Relaxed structures: amorphous As19Ge17Si10Te54

A learned potential made each cell by melting and quenching, and DFT then relaxed it at 0 K.

A cell of the glass, with its volume free (As18Ge17Si10Te53), relaxed in r2SCAN+rVV10:
98
Lattice="14.664 0 0 0 14.664 0 0 0 14.664" pbc="T T T"
Si 0.89 5.993 0.119
Te 1.047 3.489 0.199
Te 14.653 14.175 0.224
Te 6.271 14.115 0.313
Ge 7.633 11.614 0.424
Ge 8.137 6.606 0.596
Te 12.612 10.449 0.648
Te 3.857 2.874 0.823
As 3.697 13.638 0.841
Si 11.29 12.575 1.009
Te 9.457 8.771 1.23
Te 11.619 1.607 1.519
Te 5.556 10.26 1.536
As 12.836 14.044 2.106
Ge 4.057 6.876 2.244
As 3.083 0.83 2.333
Te 0.959 7.15 2.367
Si 4.223 12.116 2.582
Te 9.374 12.398 2.616
Te 6.889 6.177 2.89
Te 7.187 2.058 3.106
Te 1.759 11.672 3.122
Te 3.721 4.358 3.34
Ge 0.954 4.596 3.505
Si 8.381 8.19 3.455
As 10.39 4.775 3.751
Ge 5.014 0.873 3.943
Te 5.575 13.063 4.51
Te 0.394 1.647 4.573
Te 3.873 8.252 4.576
Si 9.94 6.967 4.656
Te 11.784 8.679 4.688
As 7.459 10.032 4.65
Te 12.839 5.107 4.763
Te 11.081 1.125 5.102
Ge 7.737 2.742 5.563
Si 13.016 2.697 5.56
Te 10.455 12.247 5.718
Te 1.783 11.145 5.8
As 9.865 3.898 6.023
As 6.104 8.407 5.989
Te 1.294 5.227 6.144
Ge 1.003 7.854 6.15
As 14.496 14.287 6.24
Te 4.136 2.027 6.3
As 2.248 13.707 6.342
Te 5.872 4.275 6.523
As 9.16 10.086 6.507
Te 7.729 0.349 6.747
Te 8.874 6.239 6.825
Ge 13.258 8.136 6.826
As 5.159 10.208 7.431
Ge 10.239 0.765 7.719
Te 13.263 3.021 8.029
Te 13.713 10.491 8.12
Te 7.432 11.377 8.064
Te 11.102 13.036 8.368
As 14.128 0.576 8.534
Ge 5.804 1.422 8.504
As 1.512 8.29 8.611
Te 12.209 6.689 8.766
As 2.253 13.427 8.804
Te 3.635 6.714 8.897
As 1.81 1.168 9.081
Te 4.856 13.535 9.137
Si 5.105 8.709 9.313
Te 7.331 7.593 9.677
Si 14.526 6.939 9.816
Ge 10.16 2.033 9.974
Te 9.009 4.399 9.999
Te 10.575 10.142 10.633
Si 13.114 10.066 10.555
Te 0.499 4.645 10.679
Te 4.595 3.41 10.867
Te 8.091 0.606 11.036
Ge 7.141 3.219 11.409
Te 4.521 10.06 11.421
Te 14.278 12.143 11.416
Te 12.328 1.93 11.573
Ge 12.632 4.775 11.629
Te 1.477 1.014 11.678
As 13.909 8.189 11.789
Si 7.732 8.379 12.037
As 1.57 9.013 12.104
Te 7.122 10.866 12.067
Te 5.211 13.917 12.089
Te 10.194 7.96 12.373
Ge 3.862 1.53 12.682
Te 2.559 6.765 13.058
Te 10.741 13.24 13.294
Te 6.206 7.145 13.61
Ge 10.782 1.163 13.722
Ge 8.294 1.121 13.761
As 7.196 3.411 13.855
Ge 14.43 11.734 13.996
Te 13.151 5.325 14.33
Te 9.467 4.487 14.403
Te 1.785 10.175 14.461

A cell of the glass, with its volume free (As20Ge17Si10Te55), relaxed in r2SCAN+rVV10:
102
Lattice="14.9404 0 0 0 14.9404 0 0 0 14.9404" pbc="T T T"
Ge 2.918 7.682 0.078
As 0.419 7.374 0.349
As 10.369 8.861 0.402
Te 0.308 13.185 0.485
Si 2.993 0.795 0.6
Te 10.186 2.202 0.569
Te 3.77 10.065 0.745
Te 7.436 13.301 0.87
Te 12.759 3.343 1.189
Te 14.675 9.715 1.156
Te 4.322 5.8 1.299
Te 1.331 3.965 1.769
As 6.305 7.453 1.836
Te 11.654 13.117 1.895
As 8.739 9.774 2.098
Ge 9.242 12.192 2.444
Ge 0.626 6.302 2.547
Ge 4.738 8.986 2.908
Te 6.968 3.561 2.963
As 6.325 14.427 2.98
Te 3.355 1.053 3.121
Te 10.032 6.31 3.199
Ge 7.457 6.034 3.545
Te 1.092 10.064 3.701
Si 10.07 8.771 3.823
As 12.241 9.787 3.829
Te 4.346 12.932 3.833
Ge 1.184 2.379 3.892
Te 13.415 5.868 3.915
Te 13.855 1.19 4.04
Te 2.509 7.71 3.98
Te 9.85 0.689 4.279
Ge 8.239 13.584 4.295
Te 5.663 10.609 4.68
As 8.259 2.629 5.103
Te 14.338 12.851 5.371
Te 10.924 11.444 5.48
As 6.188 1.411 5.61
Te 3.888 4.993 5.695
Si 12.973 8.881 5.895
Te 6.859 6.914 5.954
As 14.517 7.082 5.979
As 9.186 9.42 5.957
Te 1.62 3.463 6.226
Te 7.717 12.826 6.779
Ge 14.204 10.681 6.866
Ge 5.384 3.305 6.993
Te 1.777 9.997 6.989
Te 13.844 1.589 7.051
Te 3.321 14.271 7.142
Si 11.045 8.485 7.166
Te 10.809 5.991 7.468
Ge 7.026 0.286 7.626
Si 14.413 14.127 7.555
Te 7.464 4.755 7.695
Te 13.515 5.8 8.02
Te 4.887 8.815 8.49
Si 4.941 0.335 8.834
Te 8.847 1.712 8.752
Te 12.351 13.49 8.897
As 4.067 2.549 8.968
Si 13.242 11.137 9.036
As 1.462 13.979 8.965
Ge 1.915 11.544 9.068
Te 1.931 5.996 9.203
Te 7.541 9.117 9.182
Te 11.283 9.588 9.434
Te 14.687 1.905 10.012
Te 4.306 11.14 10.031
Ge 4.437 6.406 10.274
Te 5.731 3.585 10.726
Te 0.123 10.706 10.766
Te 11.897 3.527 10.93
Te 9.244 12.949 10.982
Te 4.89 14.26 11.149
Ge 9.823 0.666 11.232
Ge 7.165 7.431 11.232
As 14.313 14.642 11.431
Si 1.103 6.336 11.549
Te 13.796 7.442 11.727
As 9.56 4.345 11.835
Te 9.894 7.029 11.81
Te 3.036 7.842 12.33
Ge 5.573 1.562 12.408
As 1.519 0.25 12.646
Ge 13.209 5.047 12.676
Te 0.755 4.262 12.998
Te 12.387 0.462 13.166
Te 8.032 1.375 13.25
As 10.363 10.142 13.181
Te 6.954 9.238 13.269
Te 12.863 11.058 13.361
As 1.972 12.843 13.408
As 9.258 12.336 13.506
Si 8.717 7.661 14.073
Si 10.034 4.323 14.163
Ge 11.522 13.135 14.19
Te 4.142 2.683 14.307
Te 4.135 13.63 14.688
Te 7.804 5.414 14.752
As 12.032 5.498 14.811
As 0.677 0.799 14.917

A cell of the glass, with its volume free (As18Ge17Si10Te53), relaxed in r2SCAN+rVV10:
98
Lattice="14.6824 0 0 0 14.6824 0 0 0 14.6824" pbc="T T T"
As 8.266 11.421 0.097
Si 12.165 3.936 0.181
Ge 3.569 13.305 0.428
Si 6.995 6.904 0.467
Te 4.62 1 0.596
Te 1.38 3.054 0.676
As 12.29 13.026 0.89
Si 4.432 9.454 1.044
Ge 11.913 10.645 1.322
Te 8.707 13.808 1.283
Te 7.416 4.54 1.389
Ge 1.85 7.152 1.418
Te 11.258 5.813 1.462
As 2.11 9.563 1.622
Te 13.455 2.388 1.704
As 9.491 9.975 1.724
Te 5.229 11.768 1.77
Te 1.335 13.38 1.814
Te 3.933 5.841 2.271
As 5.704 7.798 2.3
Te 10.321 2.072 2.833
Te 14.548 6.336 2.873
Te 13.284 10.275 3.536
Ge 10.136 4.616 3.788
Te 2.612 9.501 4.187
Te 7.202 10.681 4.232
Te 2.193 2.362 4.529
Te 6.252 0.159 4.626
Te 13.446 0.298 4.66
Te 6.073 4.109 4.838
Ge 1.154 7.377 4.863
Ge 14.378 12.36 4.854
Te 10.206 12.492 5.146
Ge 9.201 1.112 5.169
Te 12.489 4.524 5.284
Te 9.729 7.81 5.449
As 5.528 12.352 5.366
Ge 4.581 2.054 5.539
Te 2.429 12.979 5.801
Ge 1.069 0.563 6.115
Ge 9.091 10.306 6.095
As 2.61 5.862 6.175
Te 8.302 3.476 6.322
Te 13.929 8.29 6.404
Te 5.565 8.429 6.639
Te 11.752 1.111 6.78
Si 11.469 13.243 7.189
As 6.848 12.181 7.414
Te 13.687 12.161 7.466
As 0.966 4.753 7.629
Ge 3.326 7.657 7.665
As 11.851 5.086 7.761
Si 10.348 6.976 7.77
Si 13.883 6.325 7.992
Te 1.71 9.682 8.023
Te 4.238 2.028 8.142
As 6.564 0.879 8.324
Si 5.722 10.299 8.299
As 3.41 13.172 8.348
Te 0.712 1.371 8.563
Ge 9.34 10.442 8.615
Te 8.379 6.051 9.133
Te 11.368 8.893 9.095
As 5.746 13.435 9.211
Te 10.083 12.87 9.271
As 3.646 10.916 9.354
Te 9.738 1.854 9.589
Si 1.633 5.517 9.823
Te 3.92 6.532 9.914
Ge 1.454 13.819 9.92
Te 7.338 9.917 10.223
Te 14.363 7.043 10.389
Ge 7.323 1.451 10.603
Te 13.233 3.14 11.076
Te 13.841 11.211 11.22
Ge 10.695 3.485 11.303
Te 3.489 0.204 11.423
Te 1.948 3.535 11.417
Te 9.922 5.994 11.378
As 12.763 13.603 11.54
Te 6.553 3.55 11.913
Te 7.4 14.044 12.195
Te 3.37 12.421 12.638
Te 10.08 11.197 12.825
As 13.215 4.963 12.975
Te 5.723 6.74 13.002
Te 14.532 0.06 13.06
Te 4.952 9.405 13.222
As 11.106 13.482 13.401
Si 0.841 4.595 13.457
Te 1.746 6.931 13.533
As 0.272 10.656 13.518
Te 10.427 2.297 13.688
Ge 7.846 2.906 14.095
Te 9.02 8.281 14.418
Ge 7.07 0.554 14.485
Te 13.202 8.959 14.497
Si 14.431 12.77 14.613

A cell of the glass, with its volume free (As20Ge17Si10Te55), relaxed in r2SCAN+rVV10:
102
Lattice="14.9314 0 0 0 14.9314 0 0 0 14.9314" pbc="T T T"
As 2.72 6.137 0.247
As 1.446 8.239 0.227
Ge 5.119 9.005 0.167
Si 6.25 5.391 0.296
Te 12.503 4.899 0.436
Te 7.555 9.789 0.368
As 4.801 12.894 0.937
Te 8.886 13.243 1.155
Si 12.097 2.581 1.366
As 4.769 6.935 1.419
Te 3.493 10.652 1.394
Te 3.59 1.859 1.643
Si 6.873 11.842 1.583
Ge 6.349 1.232 1.802
Te 12.625 9.114 1.931
Ge 14.679 14.799 1.971
Te 9.816 1.711 2.083
Te 12.626 13.189 2.14
As 6.617 3.878 2.161
Te 9.304 7.314 2.501
Te 14.272 2.342 2.628
As 14.907 10.13 2.705
Te 4.921 13.671 3.472
As 4.685 4.673 3.57
Ge 8.235 5.186 3.63
Te 1.32 13.636 3.677
Te 1.444 6.638 3.8
Si 14.232 12.136 3.794
As 6.867 11.975 3.946
Te 5.886 9.527 4.267
Ge 8.4 8.871 4.488
Te 9.973 11.009 4.531
Si 0.307 8.742 4.604
Ge 10.037 1.913 4.671
Te 10.495 4.475 4.833
Te 6.294 6.104 5.123
Te 4.244 2.549 5.165
Te 11.923 0.278 5.314
Te 13.163 7.995 5.849
Te 7.832 1.035 5.863
Te 2.093 9.808 6.061
Te 0.825 3.175 6.181
Te 13.382 12.125 6.176
As 13.189 3.84 6.302
Ge 1.368 5.714 6.257
Te 9.231 7.509 6.59
Ge 8.997 11.508 6.942
Te 2.429 13.827 7.059
Ge 0.785 11.744 7.263
Te 6.541 12.337 7.272
Ge 12.497 1.739 7.384
Ge 4.705 3.734 7.448
Te 3.712 6.162 7.364
As 14.75 7.06 7.702
Te 7.286 3.875 8
Ge 9.068 0.515 8.15
As 9.631 9.505 8.249
Ge 5.718 9.955 8.23
Si 13.336 5.205 8.26
Te 10.414 13.181 8.395
As 5.135 0.348 8.537
Te 14.457 0.522 8.64
As 10.534 2.433 8.692
Te 11.303 6.468 9.172
Te 3.574 2.322 9.31
Si 3.536 13.61 9.327
Te 6.854 6.173 9.546
Te 12.605 10.386 9.477
Te 0.255 11.321 9.815
Te 4.011 11.244 9.979
Te 7.28 0.566 10.149
Te 14.576 4.041 10.104
Te 7.799 9.631 10.117
Ge 7.964 12.694 10.439
Te 12.896 14.811 10.807
As 9.062 6.297 10.907
As 11.109 1.806 11.005
Te 2.376 6.271 10.995
Te 1.972 14.413 11.136
As 12.348 3.977 11.431
As 0.757 8.239 11.639
Ge 11.658 11.058 11.906
Te 9.949 13.52 12.211
Te 9.019 4.169 12.394
As 4.525 8.679 12.737
Te 6.226 12.385 12.664
Te 4.15 0.42 12.754
Te 10.816 8.818 13.025
Te 5.232 4.416 13.121
Si 3.743 6.464 13.077
As 2.27 9.571 13.174
Te 1.187 3.263 13.288
Te 13.897 11.361 13.295
Ge 13.473 3.234 13.527
As 14.651 7.213 13.666
Si 7.94 13.788 13.817
Te 7.103 1.277 14.042
Te 12.217 1.057 14.293
Ge 13.099 9.055 14.251
Si 2.419 1.321 14.385
Te 8.709 5.897 14.62
Te 0.877 14.28 14.61

A cell of the glass, with its volume free (As18Ge17Si10Te53), relaxed in r2SCAN+rVV10:
98
Lattice="14.624 0 0 0 14.624 0 0 0 14.624" pbc="T T T"
As 6.984 0.79 0.147
Si 2.108 10.59 0.091
Te 6.17 4.568 0.247
As 1.089 13.695 0.277
Te 3.291 1.72 0.518
Te 14.451 4.789 0.513
As 3.193 12.522 0.974
Te 4.669 8.217 1.098
Te 10.97 12.698 1.065
Si 5.605 2.343 1.356
As 2.1 8.684 1.546
Ge 11.992 4.573 1.693
Te 13.26 8.657 1.692
Ge 0.112 2.074 1.792
Te 9.033 9.056 1.838
Te 9.158 1.463 2.006
Ge 11.284 10.362 2.223
Te 6.601 12.67 2.421
As 3.111 4.734 2.525
Ge 9.067 13.579 2.647
Te 0.018 13.796 2.743
Ge 2.158 12.329 3.209
Te 12.481 2.353 3.388
Te 6.864 6.489 3.446
Te 0.879 5.917 3.567
Si 2.21 9.94 3.649
Te 2.145 2.505 3.665
Te 5.983 2.379 3.858
Te 10.045 6.006 3.968
Ge 4.982 4.774 4.185
Si 13.361 8.635 4.241
As 12.665 6.388 4.704
Te 4.506 9.775 4.716
Te 11.979 10.687 4.748
Ge 5.554 12.222 4.862
Te 3.46 13.772 4.906
Te 9.799 13.206 5.137
Te 8.312 9.715 5.324
As 0.873 8.912 5.37
As 1.038 4.13 5.535
Si 13.653 2.848 5.581
Te 8.819 1.061 5.776
As 6.874 7.581 5.975
Te 14.381 0.478 6.241
Si 8.872 6.294 6.179
Te 0.142 11.221 6.436
Te 4.197 5.541 6.611
Si 12.462 6.056 7.027
Ge 6.504 12.516 7.209
Te 8.317 4.027 7.303
Te 12.044 3.584 7.385
Te 4.894 1.484 7.519
Ge 7.217 0.208 7.667
Te 12.08 14.609 7.714
Ge 8.053 10.659 7.75
Te 10.445 7.328 7.866
Ge 5.723 3.912 7.972
As 14.26 6.901 8.374
As 2.631 13.281 8.507
As 1.423 11.095 8.732
Te 10.437 11.15 8.84
Te 1.663 3.138 8.932
Te 6.787 8.676 8.955
Te 4.738 11.797 8.963
Te 3.271 7.242 9.537
Te 8.644 0.795 9.739
Ge 8.546 5.546 9.698
Si 13.411 14.225 9.823
As 14.505 4.934 9.893
Ge 0.678 1.108 10.279
Te 14.104 11.851 10.319
Te 12.639 7.452 10.395
Te 6.046 4.304 10.536
Te 10.425 3.932 10.782
Te 8.965 8.774 10.885
As 2.362 14.016 10.899
Si 1.503 6.313 11.065
Te 4.449 0.97 11.227
Ge 10.126 12.336 11.204
Te 7.729 13.359 11.516
Ge 4.758 6.499 11.667
Te 0.194 8.37 11.897
Te 11.862 14.258 11.854
Te 3.037 10.038 12.437
Te 0.2 1.793 12.755
Te 2.777 5.128 12.848
Te 10.819 10.284 12.841
As 13.291 3.908 12.87
As 7.876 7.569 13.042
As 7.215 2.795 13.2
Ge 9.481 3.89 13.187
Ge 5.309 8.883 13.215
As 4.625 14.61 13.61
Te 6.798 11.296 13.685
Si 8.636 9.645 14.057
Te 14.452 11.499 14.14
Te 11.474 2.576 14.402
Te 9.817 6.201 14.371

A cell of the glass, with its volume free (As20Ge17Si10Te55), relaxed in r2SCAN+rVV10:
102
Lattice="14.9321 0 0 0 14.9321 0 0 0 14.9321" pbc="T T T"
Te 3.643 13.239 0.372
Si 4.715 10.932 0.656
Ge 5.516 0.113 0.773
As 7.126 10.992 0.832
Te 7.19 8.302 0.912
Te 12.062 13.148 0.865
Te 1.069 3.843 1.011
Ge 5.564 4.257 1.262
Te 4.231 2.041 1.901
Te 11.96 3.751 1.922
Te 8.081 4.297 1.894
Ge 10.365 8.603 1.947
Te 7.733 14.341 2.009
Te 13.026 9.483 2.538
Te 14.367 0.767 2.624
As 3.684 9.953 2.561
Te 4.02 5.868 2.68
Ge 5.365 8.142 2.822
Ge 11.778 11.677 3.028
Ge 11.732 1.181 3.058
Si 0.502 4.745 3.428
Te 0.839 11.998 3.593
Te 9.409 10.599 3.685
Te 1.144 7.149 3.786
Te 10.143 6.816 4.033
As 13.1 4.812 4.065
Te 4.886 11.684 4.14
Si 14.485 13.988 4.465
Te 8.938 2.139 4.767
Te 1.922 3.288 4.927
As 6.598 8.349 4.978
As 12.671 2.63 5.148
Te 12.115 13.313 5.073
Te 6.233 2.076 5.398
Ge 2.674 12.345 5.396
Te 7.129 5.863 5.483
Ge 10.534 8.856 5.564
Te 7.104 13.713 5.631
As 2.808 14.761 5.717
As 12.828 9.685 6.08
Ge 14.881 2.16 6.158
Ge 0.934 7.986 6.406
As 4.849 4.96 6.508
Te 4.527 8.996 6.464
As 9.266 0.187 6.595
As 0.469 14.703 6.567
Te 13.31 7.261 6.955
Te 7.817 11.469 7.111
As 11.731 3.671 7.242
Te 1.879 11.124 7.611
Ge 7.508 1.488 7.742
Si 4.25 6.879 7.77
Te 9.301 8.148 7.803
As 3.862 14.677 7.937
Te 14.212 3.818 8.151
Te 12.2 11.168 8.195
Te 1.873 6.346 8.315
As 10.9 1.667 8.487
Te 8.284 3.856 8.62
Si 5.883 4.562 8.634
Te 12.863 0.095 8.667
As 2.746 1.805 8.784
Te 8.917 13.119 9.038
Si 2.629 12.976 9.153
Ge 11.011 9.256 9.434
Te 6.854 14.848 9.77
Te 5.736 6.76 9.855
Te 4.895 2.656 10.035
Te 0.53 13.627 10.375
Te 12.763 7.628 10.503
Ge 13.962 2.241 10.699
Te 11.204 3.191 10.906
Te 1.11 9.078 10.965
Te 4.195 12.302 11.008
Te 1.755 1.096 11.182
As 9.772 10.459 11.162
Te 14.49 4.851 11.609
Te 10.87 14.158 11.589
Te 9.155 6.116 11.724
Te 2.226 4.443 12.12
Te 8.275 8.697 12.449
Ge 2.537 10.754 12.374
As 11.856 10.913 12.427
Si 11.407 1.422 12.748
As 7.496 3.719 12.7
As 12.477 8.599 12.98
Si 14.817 9.117 13.192
Te 7.088 11.72 13.184
Te 6.557 0.998 13.394
Ge 9.34 13.111 13.498
Te 13.787 1.405 13.582
Te 5.431 5.033 13.682
Te 4.232 9.284 13.712
Te 10.728 5.55 13.994
Te 0.628 11.42 14.082
Ge 13.686 4.186 14.342
Ge 2.466 5.809 14.541
Si 9.014 3.748 14.552
As 10.628 11.319 14.564
Si 8.593 0.111 14.684
As 10.277 1.751 14.816
Te 0.18 7.206 14.831
